Relaxed structures from a DFT study of Mg substituting for Al at the Σ3 (112)[1-10] symmetric tilt grain boundary in CsCl-type NiAl

They can include metastable forms and reference structures, such as a clean host or a free molecule. Learned potentials proposed many of the starting structures, and made any amorphous part.

A periodic cell (Al63MgNi64), relaxed in r2SCAN:
128
Lattice="11.455 0 0 0 11.455 0 0 0 11.455" pbc="T T T"
Ni 5.73 5.731 0.001
Ni 8.588 5.731 0.001
Ni 5.73 8.588 0.001
Ni 8.587 8.589 0.001
Mg 1.431 1.431 1.432
Al 4.291 1.432 1.433
Al 7.159 1.432 1.433
Al 10.025 1.431 1.433
Al 1.431 4.293 1.432
Al 4.297 4.298 1.433
Al 7.159 4.297 1.433
Al 10.02 4.298 1.432
Al 1.431 7.159 1.433
Al 4.296 7.159 1.432
Al 7.159 7.16 1.433
Al 10.021 7.16 1.433
Al 1.431 10.026 1.433
Al 4.297 10.021 1.433
Al 7.158 10.022 1.433
Al 10.02 10.021 1.433
Ni 2.9 2.902 2.901
Ni 5.732 2.866 2.867
Ni 8.587 2.866 2.867
Ni 11.416 2.902 2.903
Ni 2.865 5.733 2.867
Ni 5.73 5.73 2.864
Ni 8.588 5.731 2.863
Ni 11.451 5.733 2.867
Ni 2.866 8.586 2.867
Ni 5.73 8.588 2.864
Ni 8.587 8.588 2.864
Ni 11.452 8.587 2.867
Ni 2.901 11.416 2.903
Ni 11.416 11.416 2.903
Ni 5.732 11.453 2.867
Ni 8.586 11.452 2.866
Al 1.431 1.432 4.293
Al 4.297 1.432 4.298
Al 7.159 1.432 4.297
Al 10.02 1.432 4.299
Al 1.431 4.298 4.298
Al 4.304 4.305 4.306
Al 7.159 4.298 4.298
Al 10.013 4.305 4.306
Al 1.431 7.159 4.298
Al 4.297 7.159 4.298
Al 7.159 7.159 4.298
Al 10.02 7.159 4.299
Al 1.431 10.021 4.299
Al 4.305 10.014 4.306
Al 7.158 10.021 4.298
Al 10.012 10.013 4.306
Ni 5.73 0.001 5.731
Ni 8.586 0.001 5.732
Ni 2.865 2.866 5.732
Ni 5.73 2.864 5.731
Ni 8.588 2.863 5.731
Ni 11.452 2.866 5.733
Ni 0 5.73 5.732
Ni 2.863 5.73 5.731
Ni 5.729 5.729 5.73
Ni 8.588 5.729 5.731
Ni 0 8.588 5.731
Ni 2.862 8.588 5.732
Ni 5.729 8.589 5.731
Ni 8.588 8.589 5.73
Ni 2.866 11.453 5.732
Ni 11.452 11.453 5.733
Al 1.431 1.432 7.16
Al 4.296 1.432 7.16
Al 7.158 1.432 7.16
Al 10.021 1.432 7.16
Al 1.431 4.297 7.16
Al 4.297 4.298 7.16
Al 7.159 4.296 7.16
Al 10.02 4.298 7.16
Al 1.431 7.159 7.16
Al 4.296 7.159 7.16
Al 7.158 7.159 7.16
Al 10.021 7.159 7.16
Al 1.431 10.022 7.16
Al 4.297 10.021 7.16
Al 7.158 10.022 7.16
Al 10.02 10.021 7.16
Ni 5.729 0.001 8.589
Ni 8.587 0.001 8.589
Ni 2.866 2.866 8.587
Ni 5.729 2.863 8.589
Ni 8.588 2.863 8.589
Ni 11.452 2.866 8.588
Ni -0.001 5.731 8.588
Ni 2.863 5.73 8.589
Ni 5.729 5.729 8.59
Ni 8.588 5.729 8.59
Ni -0.001 8.588 8.588
Ni 2.862 8.588 8.588
Ni 5.729 8.589 8.589
Ni 8.588 8.589 8.589
Ni 2.866 11.453 8.587
Ni 11.451 11.453 8.586
Al 1.431 1.431 10.027
Al 4.297 1.432 10.022
Al 7.158 1.432 10.023
Al 10.02 1.432 10.021
Al 1.431 4.298 10.021
Al 4.304 4.305 10.014
Al 7.158 4.298 10.022
Al 10.013 4.305 10.014
Al 1.431 7.159 10.022
Al 4.297 7.159 10.021
Al 7.159 7.16 10.022
Al 10.02 7.16 10.021
Al 1.431 10.02 10.021
Al 4.305 10.013 10.014
Al 7.158 10.021 10.021
Al 10.012 10.014 10.014
Ni 2.901 2.903 11.419
Ni 11.416 2.902 11.417
Ni 2.901 11.415 11.417
Ni 11.417 11.417 11.417
Ni 5.731 2.866 11.453
Ni 8.586 2.866 11.453
Ni 2.865 5.733 11.454
Ni 11.451 5.733 11.453
Ni 2.865 8.586 11.453
Ni 11.452 8.587 11.453
Ni 5.73 11.452 11.453
Ni 8.586 11.452 11.453

A periodic cell (Al87MgNi88), relaxed in r2SCAN with the first 24 atoms held:
176
Lattice="8.0999 4.9602 0 -8.0999 4.9602 0 0 0 25.9508" pbc="T T T"
Al -1.013 0.835 0
Ni -5.063 3.319 0
Ni -1.013 3.319 0
Ni 3.037 3.319 0
Al -5.063 5.794 0
Al -1.012 5.795 0
Al 3.037 5.795 0
Ni -1.012 8.279 0
Al -3.038 2.48 1.306
Al 1.012 2.48 1.306
Ni -7.088 4.926 1.26
Ni -3.038 4.926 1.26
Ni 1.012 4.926 1.26
Ni 5.063 4.926 1.26
Al -3.037 7.44 1.306
Al 1.012 7.44 1.306
Al -3.038 2.48 24.645
Al 1.012 2.48 24.645
Al -3.037 7.44 24.645
Al 1.012 7.44 24.645
Ni -7.088 4.926 24.691
Ni -3.038 4.926 24.691
Ni 1.012 4.926 24.691
Ni 5.063 4.926 24.691
Ni -1.013 1.648 2.351
Al -5.063 4.14 2.382
Al -1.013 4.138 2.38
Al 3.038 4.139 2.382
Ni -5.064 6.609 2.353
Ni -1.013 6.609 2.352
Ni 3.038 6.609 2.353
Al -1.013 9.1 2.384
Al 1.011 0.833 3.56
Ni -3.037 3.33 3.578
Ni 1.011 3.331 3.578
Ni 5.062 3.33 3.581
Al -3.039 5.793 3.558
Al 1.013 5.793 3.558
Al 5.063 5.793 3.56
Ni 1.013 8.29 3.58
Al -1.013 2.491 4.722
Al 3.035 2.494 4.722
Ni -5.063 4.979 4.732
Ni -1.013 4.977 4.725
Ni 3.037 4.979 4.732
Ni 7.087 4.975 4.736
Al -1.012 7.453 4.722
Al 3.039 7.455 4.722
Ni 1.011 1.679 5.882
Al -3.036 4.151 5.904
Al 1.011 4.152 5.904
Al 5.061 4.152 5.909
Ni -3.04 6.64 5.876
Ni 1.015 6.64 5.875
Ni 5.063 6.639 5.881
Al 1.013 9.112 5.909
Al -1.012 5.79 7.048
Al -1.013 0.828 7.064
Ni -5.058 3.308 7.085
Ni -1.012 3.299 7.087
Ni 3.034 3.308 7.086
Al -5.062 5.796 7.061
Al 3.037 5.796 7.061
Ni -1.012 8.264 7.088
Al -3.036 2.492 8.243
Al 1.011 2.492 8.244
Ni -7.083 4.967 8.241
Ni -3.034 4.97 8.23
Ni 1.01 4.97 8.231
Ni 5.058 4.967 8.241
Al -3.039 7.452 8.242
Al 1.014 7.452 8.242
Ni -1.012 6.603 9.344
Ni -1.013 1.655 9.388
Al -5.048 4.163 9.404
Al -1.012 4.152 9.402
Al 3.023 4.162 9.405
Ni -5.065 6.625 9.392
Ni 3.04 6.625 9.392
Al -1.012 9.111 9.42
Al 1.015 0.846 10.587
Ni -3.04 3.336 10.613
Ni 1.016 3.336 10.613
Ni 5.01 3.354 10.581
Al -3.032 5.811 10.593
Al 1.007 5.811 10.593
Al 5.06 5.806 10.587
Ni 1.065 8.315 10.58
Al -1.013 2.513 11.66
Al 3.034 2.502 11.673
Ni -1.012 4.945 11.702
Ni -5.059 5.017 11.714
Ni 3.034 5.017 11.715
Ni 7.088 5.091 11.718
Mg -1.013 7.469 11.712
Al 3.041 7.463 11.673
Ni 1.008 1.651 12.973
Al -3.036 4.137 12.975
Al 1.011 4.136 12.975
Al 5.046 4.133 12.967
Ni -3.117 6.593 13.021
Ni 1.088 6.593 13.021
Ni 5.063 6.612 12.973
Al 1.028 9.093 12.966
Ni -5.064 4.99 14.242
Ni -1.013 5.002 14.225
Ni 3.037 4.99 14.242
Ni 7.087 4.955 14.214
Al -1.013 2.465 14.274
Al 3.019 2.479 14.289
Al -1.013 7.42 14.327
Al 3.054 7.439 14.289
Ni -3.028 3.31 15.33
Ni 1.002 3.31 15.33
Ni 5.048 3.315 15.329
Ni 1.026 8.275 15.328
Al 1.006 0.819 15.356
Al -3.04 5.779 15.374
Al 1.013 5.779 15.374
Al 5.068 5.779 15.356
Al -5.058 4.13 16.541
Al -1.013 4.127 16.537
Al 3.032 4.13 16.541
Al -1.013 9.087 16.537
Ni -1.013 1.63 16.555
Ni -5.068 6.593 16.565
Ni -1.013 6.584 16.584
Ni 3.041 6.593 16.564
Al -3.034 2.47 17.703
Al 1.008 2.47 17.703
Ni -7.088 4.946 17.708
Ni -3.036 4.944 17.718
Ni 1.011 4.944 17.718
Ni 5.063 4.946 17.708
Al -3.041 7.432 17.705
Al 1.015 7.432 17.705
Al -1.013 0.816 18.886
Ni -5.059 3.289 18.86
Ni -1.013 3.289 18.865
Ni 3.034 3.289 18.86
Al -5.064 5.776 18.89
Al -1.013 5.775 18.898
Al 3.039 5.776 18.889
Ni -1.013 8.248 18.861
Al -3.038 4.139 20.045
Al 1.012 4.139 20.045
Al 5.061 4.139 20.04
Al 1.013 9.099 20.04
Ni 1.01 1.667 20.071
Ni -3.04 6.627 20.072
Ni 1.014 6.628 20.072
Ni 5.063 6.627 20.071
Al -1.013 2.483 21.228
Al 3.036 2.484 21.227
Ni -5.064 4.968 21.218
Ni -1.013 4.967 21.222
Ni 3.037 4.968 21.218
Ni 7.087 4.967 21.215
Al -1.013 7.444 21.227
Al 3.038 7.444 21.227
Al 1.012 0.826 22.391
Ni -3.037 3.323 22.371
Ni 1.012 3.323 22.371
Ni 5.062 3.323 22.37
Al -3.039 5.786 22.392
Al 1.013 5.786 22.392
Al 5.062 5.786 22.391
Ni 1.013 8.284 22.369
Ni -1.013 1.645 23.598
Al -5.063 4.136 23.568
Al -1.013 4.135 23.57
Al 3.037 4.136 23.568
Ni -5.063 6.605 23.599
Ni -1.012 6.605 23.597
Ni 3.038 6.605 23.598
Al -1.013 9.096 23.567

A periodic cell (Al87MgNi88), relaxed in r2SCAN with the first 24 atoms held:
176
Lattice="8.0999 4.9602 0 -8.0999 4.9602 0 0 0 25.9508" pbc="T T T"
Al -1.013 0.835 0
Ni -5.063 3.319 0
Ni -1.013 3.319 0
Ni 3.037 3.319 0
Al -5.063 5.794 0
Al -1.012 5.795 0
Al 3.037 5.795 0
Ni -1.012 8.279 0
Al -3.038 2.48 1.306
Al 1.012 2.48 1.306
Ni -7.088 4.926 1.26
Ni -3.038 4.926 1.26
Ni 1.012 4.926 1.26
Ni 5.063 4.926 1.26
Al -3.037 7.44 1.306
Al 1.012 7.44 1.306
Al -3.038 2.48 24.645
Al 1.012 2.48 24.645
Al -3.037 7.44 24.645
Al 1.012 7.44 24.645
Ni -7.088 4.926 24.691
Ni -3.038 4.926 24.691
Ni 1.012 4.926 24.691
Ni 5.063 4.926 24.691
Ni -1.013 1.647 2.353
Al -5.063 4.137 2.382
Al -1.013 4.137 2.382
Al 3.037 4.138 2.382
Ni -5.063 6.607 2.35
Ni -1.013 6.607 2.351
Ni 3.037 6.607 2.353
Al -1.012 9.098 2.382
Al 1.012 0.83 3.559
Ni -3.038 3.327 3.579
Ni 1.012 3.328 3.58
Ni 5.062 3.328 3.578
Al -3.038 5.789 3.556
Al 1.012 5.79 3.559
Al 5.062 5.79 3.56
Ni 1.013 8.288 3.58
Al -1.014 2.489 4.724
Al 3.036 2.49 4.72
Ni -5.062 4.974 4.73
Ni -1.015 4.973 4.73
Ni 3.036 4.974 4.732
Ni 7.088 4.974 4.732
Al -1.012 7.45 4.72
Al 3.038 7.449 4.724
Ni 1.013 1.676 5.878
Al -3.038 4.144 5.907
Al 1.01 4.148 5.906
Al 5.062 4.146 5.905
Ni -3.038 6.632 5.87
Ni 1.012 6.636 5.878
Ni 5.062 6.632 5.882
Al 1.015 9.108 5.906
Al -1.012 0.826 7.061
Ni -5.061 3.297 7.091
Ni -1.014 3.297 7.091
Ni 3.034 3.299 7.082
Al -5.061 5.785 7.056
Al -1.014 5.785 7.057
Al 3.036 5.786 7.061
Ni -1.009 8.259 7.082
Al -3.038 2.477 8.248
Al 1.014 2.486 8.243
Ni -7.082 4.962 8.234
Ni -3.037 4.951 8.236
Ni 1.008 4.962 8.235
Ni 5.063 4.955 8.237
Al -3.038 7.436 8.222
Al 1.011 7.446 8.243
Ni -1.008 1.651 9.388
Al -5.061 4.143 9.409
Al -1.014 4.143 9.409
Al 3.032 4.146 9.407
Ni -5.058 6.608 9.383
Ni -1.018 6.609 9.383
Ni 3.031 6.611 9.388
Al -1.007 9.107 9.407
Ni 5.062 3.3 10.538
Al 1.028 0.844 10.579
Ni -3.038 3.326 10.614
Ni 1.008 3.33 10.618
Al -3.038 5.792 10.585
Al 0.997 5.804 10.58
Al 5.062 5.787 10.597
Ni 1.016 8.29 10.618
Al -1.014 2.491 11.668
Al 3.042 2.493 11.665
Ni -5.062 5.003 11.713
Ni -1.014 5.003 11.713
Ni 2.983 5.022 11.692
Ni 7.142 5.022 11.691
Al -1.019 7.454 11.665
Al 3.038 7.451 11.668
Ni 1.008 1.645 12.973
Al -3.038 4.132 12.975
Al 1.01 4.13 12.975
Mg 5.062 4.133 12.975
Ni -3.04 6.55 12.974
Ni 1.012 6.606 12.974
Ni 5.06 6.668 12.973
Al 1.013 9.091 12.975
Ni -5.063 5.001 14.234
Ni -1.015 5.001 14.234
Al -1.015 2.488 14.282
Al 3.042 2.491 14.285
Ni 2.981 5.019 14.257
Ni 7.141 5.019 14.256
Al 3.037 7.448 14.282
Al -1.02 7.451 14.285
Ni -3.039 3.324 15.335
Ni 1.007 3.329 15.331
Ni 1.015 8.289 15.331
Al 1.027 0.843 15.37
Ni 5.061 3.299 15.412
Al -3.039 5.79 15.365
Al 0.995 5.803 15.37
Al 5.062 5.786 15.352
Al -5.062 4.143 16.54
Al -1.015 4.143 16.54
Al 3.031 4.145 16.543
Al -1.008 9.106 16.542
Ni -1.008 1.65 16.562
Ni -5.058 6.608 16.567
Ni -1.019 6.607 16.567
Ni 3.031 6.61 16.562
Al -3.038 2.476 17.701
Al 1.013 2.486 17.706
Ni -3.038 4.95 17.714
Ni -7.083 4.962 17.716
Ni 1.007 4.962 17.716
Ni 5.062 4.954 17.713
Al -3.038 7.435 17.727
Al 1.01 7.446 17.706
Al -1.012 0.825 18.889
Ni -5.061 3.296 18.859
Ni -1.014 3.296 18.859
Ni 3.034 3.299 18.868
Al -5.061 5.785 18.893
Al -1.015 5.785 18.893
Al 3.036 5.786 18.889
Ni -1.009 8.259 18.868
Al -3.038 4.143 20.043
Al 1.009 4.147 20.044
Al 5.062 4.145 20.045
Al 1.014 9.107 20.044
Ni 1.012 1.675 20.072
Ni -3.039 6.631 20.08
Ni 1.011 6.635 20.072
Ni 5.061 6.631 20.068
Al -1.014 2.488 21.227
Al 3.036 2.489 21.231
Ni -5.062 4.973 21.22
Ni -1.015 4.973 21.22
Ni 3.036 4.973 21.218
Ni 7.087 4.973 21.218
Al -1.012 7.449 21.23
Al 3.038 7.448 21.227
Al 1.012 0.829 22.392
Ni -3.038 3.326 22.371
Ni 1.011 3.327 22.371
Ni 5.062 3.326 22.372
Al -3.038 5.788 22.395
Al 1.012 5.79 22.392
Al 5.062 5.789 22.391
Ni 1.013 8.287 22.371
Ni -1.013 1.647 23.598
Al -5.063 4.137 23.569
Al -1.013 4.137 23.569
Al 3.037 4.138 23.569
Ni -5.063 6.607 23.6
Ni -1.012 6.607 23.599
Ni 3.037 6.607 23.598
Al -1.013 9.098 23.568

A periodic cell (Al87MgNi88), relaxed in r2SCAN with the first 24 atoms held:
176
Lattice="8.0999 4.9602 0 -8.0999 4.9602 0 0 0 25.9508" pbc="T T T"
Al -1.013 0.835 0
Ni -5.063 3.319 0
Ni -1.013 3.319 0
Ni 3.037 3.319 0
Al -5.063 5.794 0
Al -1.012 5.795 0
Al 3.037 5.795 0
Ni -1.012 8.279 0
Al -3.038 2.48 1.306
Al 1.012 2.48 1.306
Ni -7.088 4.926 1.26
Ni -3.038 4.926 1.26
Ni 1.012 4.926 1.26
Ni 5.063 4.926 1.26
Al -3.037 7.44 1.306
Al 1.012 7.44 1.306
Al -3.038 2.48 24.645
Al 1.012 2.48 24.645
Al -3.037 7.44 24.645
Al 1.012 7.44 24.645
Ni -7.088 4.926 24.691
Ni -3.038 4.926 24.691
Ni 1.012 4.926 24.691
Ni 5.063 4.926 24.691
Ni -1.013 6.606 2.347
Ni -1.013 1.646 2.354
Al -5.061 4.14 2.381
Al -1.013 4.136 2.382
Al 3.036 4.139 2.381
Ni -5.063 6.609 2.352
Ni 3.037 6.609 2.353
Al -1.012 9.099 2.381
Al 1.013 0.833 3.56
Ni -3.037 3.328 3.581
Ni 1.012 3.328 3.582
Ni 5.06 3.331 3.576
Al -3.037 5.792 3.556
Al 1.011 5.792 3.557
Al 5.061 5.793 3.56
Ni 1.016 8.291 3.576
Al -1.013 2.488 4.727
Al 3.038 2.496 4.723
Ni -5.058 4.981 4.729
Ni -1.013 4.97 4.731
Ni 3.032 4.981 4.73
Ni 7.087 4.975 4.73
Al -1.013 7.447 4.705
Al 3.037 7.456 4.723
Ni 1.017 1.682 5.881
Al -3.036 4.152 5.908
Al 1.01 4.152 5.908
Al 5.059 4.153 5.905
Ni -3.035 6.641 5.872
Ni 1.009 6.641 5.873
Ni 5.057 6.642 5.882
Al 1.016 9.113 5.904
Ni -1.012 8.241 7.023
Al -1.013 0.828 7.067
Ni -5.059 3.311 7.091
Ni -1.013 3.304 7.09
Ni 3.034 3.311 7.091
Al -5.046 5.802 7.057
Al -1.013 5.789 7.06
Al 3.02 5.801 7.057
Al -3.04 2.488 8.25
Al 1.015 2.488 8.249
Ni -7.031 4.988 8.206
Ni -3.036 4.961 8.241
Ni 1.011 4.961 8.241
Ni 5.006 4.987 8.208
Al -3.034 7.452 8.248
Al 1.008 7.452 8.248
Ni -1.013 1.71 9.397
Al -5.062 4.143 9.417
Al -1.013 4.145 9.417
Al 3.036 4.143 9.417
Ni -5.061 6.607 9.396
Ni -1.013 6.554 9.392
Ni 3.035 6.607 9.397
Mg -1.012 9.107 9.411
Al 1.007 0.828 10.594
Ni -3.036 3.325 10.625
Ni 1.011 3.325 10.625
Al -3.038 5.795 10.595
Al 1.012 5.795 10.595
Al 5.067 5.788 10.594
Ni 5.013 3.303 10.655
Ni 1.061 8.263 10.656
Al -1.013 2.5 11.677
Al 3.019 2.477 11.681
Ni -5.059 4.995 11.721
Ni -1.013 5.008 11.724
Ni 3.034 4.995 11.721
Al 3.055 7.437 11.682
Al -1.013 7.456 11.668
Ni 7.087 5.039 11.793
Ni 1.01 1.649 12.986
Al -3.037 4.133 12.983
Al 1.011 4.133 12.983
Al 5.059 4.132 12.986
Ni -3.044 6.607 12.98
Ni 1.015 6.607 12.98
Ni 5.061 6.609 12.986
Al 1.014 9.092 12.986
Ni -5.063 5 14.243
Ni -1.014 4.997 14.24
Ni 3.036 5 14.243
Al -1.014 2.48 14.287
Al 3.035 2.486 14.291
Ni 7.086 4.993 14.268
Al -1.014 7.444 14.283
Al 3.036 7.446 14.291
Ni -3.038 3.319 15.335
Ni 1.01 3.318 15.336
Ni 5.06 3.318 15.338
Ni 1.012 8.278 15.338
Al 1.013 0.828 15.37
Al -3.038 5.789 15.364
Al 1.011 5.788 15.365
Al 5.06 5.789 15.37
Al -5.062 4.137 16.543
Al -1.013 4.136 16.541
Al 3.036 4.137 16.543
Ni -1.014 1.638 16.566
Ni -5.062 6.6 16.565
Ni -1.014 6.599 16.562
Ni 3.034 6.6 16.565
Al -1.013 9.093 16.55
Al -3.039 2.477 17.707
Al 1.012 2.477 17.707
Ni -7.086 4.952 17.718
Ni -3.037 4.953 17.714
Ni 1.012 4.952 17.714
Ni 5.06 4.953 17.718
Al -3.038 7.437 17.708
Al 1.011 7.437 17.708
Al -1.013 0.821 18.892
Ni -5.063 3.294 18.863
Ni -1.013 3.292 18.86
Ni 3.037 3.294 18.863
Al -5.062 5.781 18.892
Al -1.013 5.781 18.89
Al 3.036 5.782 18.892
Ni -1.013 8.252 18.866
Al -3.038 4.142 20.043
Al 1.011 4.142 20.043
Al 5.061 4.142 20.045
Al 1.012 9.102 20.045
Ni 1.012 1.671 20.072
Ni -3.038 6.63 20.073
Ni 1.011 6.63 20.073
Ni 5.061 6.631 20.072
Al -1.013 2.486 21.228
Al 3.037 2.486 21.229
Ni -5.063 4.971 21.219
Ni -1.014 4.971 21.219
Ni 3.036 4.971 21.219
Ni 7.086 4.971 21.22
Al -1.013 7.446 21.23
Al 3.037 7.447 21.229
Al 1.012 0.828 22.392
Ni -3.038 3.325 22.371
Ni 1.012 3.325 22.371
Ni 5.062 3.325 22.371
Al -3.038 5.788 22.392
Al 1.012 5.788 22.392
Al 5.062 5.788 22.392
Ni 1.012 8.285 22.371
Ni -1.013 1.646 23.598
Al -5.063 4.137 23.568
Al -1.013 4.137 23.568
Al 3.037 4.137 23.569
Ni -5.063 6.606 23.599
Ni -1.013 6.606 23.599
Ni 3.037 6.606 23.599
Al -1.013 9.097 23.569

A periodic cell (Al87MgNi88), relaxed in r2SCAN with the first 24 atoms held:
176
Lattice="8.0999 4.9602 0 -8.0999 4.9602 0 0 0 25.9508" pbc="T T T"
Al -1.013 0.835 0
Ni -5.063 3.319 0
Ni -1.013 3.319 0
Ni 3.037 3.319 0
Al -5.063 5.794 0
Al -1.012 5.795 0
Al 3.037 5.795 0
Ni -1.012 8.279 0
Al -3.038 2.48 1.306
Al 1.012 2.48 1.306
Ni -7.088 4.926 1.26
Ni -3.038 4.926 1.26
Ni 1.012 4.926 1.26
Ni 5.063 4.926 1.26
Al -3.037 7.44 1.306
Al 1.012 7.44 1.306
Al -3.038 2.48 24.645
Al 1.012 2.48 24.645
Al -3.037 7.44 24.645
Al 1.012 7.44 24.645
Ni -7.088 4.926 24.691
Ni -3.038 4.926 24.691
Ni 1.012 4.926 24.691
Ni 5.063 4.926 24.691
Ni -1.014 1.648 2.351
Al -5.063 4.138 2.381
Al -1.012 4.139 2.381
Al 3.038 4.138 2.383
Ni -5.063 6.608 2.353
Ni -1.012 6.608 2.353
Ni 3.038 6.608 2.351
Al -1.013 9.099 2.383
Al 1.01 0.832 3.558
Ni -3.038 3.328 3.573
Ni 1.012 3.329 3.58
Ni 5.062 3.327 3.582
Al -3.038 5.792 3.558
Al 1.014 5.792 3.558
Al 5.062 5.79 3.559
Ni 1.013 8.29 3.58
Al -1.015 2.492 4.72
Al 3.036 2.492 4.724
Ni -5.066 4.978 4.727
Ni -1.01 4.978 4.727
Ni 3.038 4.974 4.734
Ni 7.085 4.975 4.735
Al -1.012 7.452 4.724
Al 3.039 7.451 4.72
Ni 1.008 1.682 5.877
Al -3.038 4.145 5.89
Al 5.062 4.146 5.912
Al 1.011 4.153 5.907
Ni -3.038 6.636 5.878
Ni 1.017 6.642 5.876
Ni 5.062 6.633 5.879
Al 1.013 9.114 5.906
Al -1.016 0.831 7.062
Ni -5.058 3.304 7.083
Ni -1.016 3.305 7.084
Ni 3.032 3.306 7.09
Al -5.065 5.792 7.058
Al -1.009 5.793 7.058
Al 3.04 5.791 7.061
Ni -1.007 8.266 7.09
Al -3.038 2.486 8.244
Al 0.996 2.498 8.241
Ni -3.037 4.945 8.177
Ni -7.092 4.971 8.236
Ni 1.017 4.971 8.236
Ni 5.062 4.959 8.24
Al 1.029 7.458 8.24
Al -3.038 7.442 8.252
Ni -1.017 1.649 9.393
Al 3.037 4.146 9.414
Al -5.06 4.152 9.414
Al -1.015 4.152 9.415
Ni -5.119 6.631 9.365
Ni -0.956 6.632 9.365
Ni 3.041 6.609 9.392
Al -1.011 9.106 9.414
Al 1.005 0.836 10.59
Ni -3.038 3.26 10.616
Ni 1.014 3.325 10.622
Ni 5.063 3.382 10.621
Mg -3.037 5.79 10.596
Al 1.019 5.796 10.59
Al 5.062 5.794 10.593
Ni 1.01 8.285 10.621
Al -1.01 2.491 11.672
Al 3.041 2.486 11.669
Ni 3.039 5.005 11.721
Ni 7.086 5.006 11.722
Al -1.017 7.447 11.669
Al 3.033 7.451 11.672
Ni -5.126 4.98 11.75
Ni -0.95 4.981 11.751
Ni 1.007 1.644 12.979
Al -3.039 4.13 12.974
Al 1.026 4.126 12.987
Al 5.061 4.129 12.982
Ni -3.039 6.615 13.045
Ni 1.015 6.604 12.979
Ni 5.061 6.605 12.98
Al 0.997 9.086 12.987
Ni -5.06 5.001 14.248
Ni -1.018 5.001 14.248
Ni 3.038 5 14.241
Ni 7.084 5 14.241
Al -1.015 2.487 14.283
Al 3.032 2.486 14.289
Al -1.01 7.446 14.289
Al 3.037 7.448 14.283
Ni -3.039 3.317 15.335
Ni 1.009 3.319 15.337
Ni 5.061 3.32 15.341
Ni 1.013 8.279 15.337
Al 1.011 0.829 15.365
Al -3.039 5.786 15.38
Al 1.012 5.789 15.365
Al 5.061 5.79 15.364
Al -5.063 4.136 16.544
Al -1.014 4.136 16.544
Al 3.035 4.137 16.542
Al -1.012 9.097 16.542
Ni -1.014 1.64 16.562
Ni -5.066 6.6 16.566
Ni -1.012 6.6 16.566
Ni 3.037 6.601 16.561
Al -3.038 2.477 17.706
Al 1.01 2.478 17.707
Ni -7.088 4.954 17.715
Ni -3.038 4.952 17.72
Ni 1.013 4.954 17.715
Ni 5.062 4.951 17.711
Al -3.038 7.438 17.708
Al 1.013 7.438 17.707
Al -1.014 0.822 18.89
Ni -5.062 3.294 18.864
Ni -1.014 3.294 18.864
Ni 3.036 3.294 18.862
Al -5.064 5.782 18.892
Al -1.012 5.782 18.892
Al 3.038 5.782 18.89
Ni -1.012 8.254 18.862
Al -3.038 4.143 20.046
Al 1.012 4.143 20.044
Al 5.062 4.143 20.042
Al 1.011 9.103 20.044
Ni 1.011 1.671 20.073
Ni -3.039 6.631 20.073
Ni 1.012 6.631 20.073
Ni 5.061 6.631 20.072
Al -1.013 2.487 21.229
Al 3.037 2.487 21.228
Ni -5.064 4.971 21.22
Ni -1.013 4.971 21.22
Ni 3.037 4.971 21.218
Ni 7.086 4.971 21.219
Al -1.013 7.447 21.228
Al 3.037 7.447 21.229
Al 1.012 0.828 22.392
Ni -3.038 3.325 22.372
Ni 1.012 3.325 22.371
Ni 5.062 3.325 22.37
Al -3.038 5.788 22.392
Al 1.012 5.788 22.392
Al 5.062 5.788 22.392
Ni 1.012 8.285 22.371
Ni -1.013 1.646 23.599
Al -5.063 4.137 23.569
Al -1.013 4.137 23.569
Al 3.037 4.137 23.568
Ni -5.063 6.606 23.599
Ni -1.012 6.606 23.598
Ni 3.037 6.606 23.599
Al -1.013 9.097 23.568
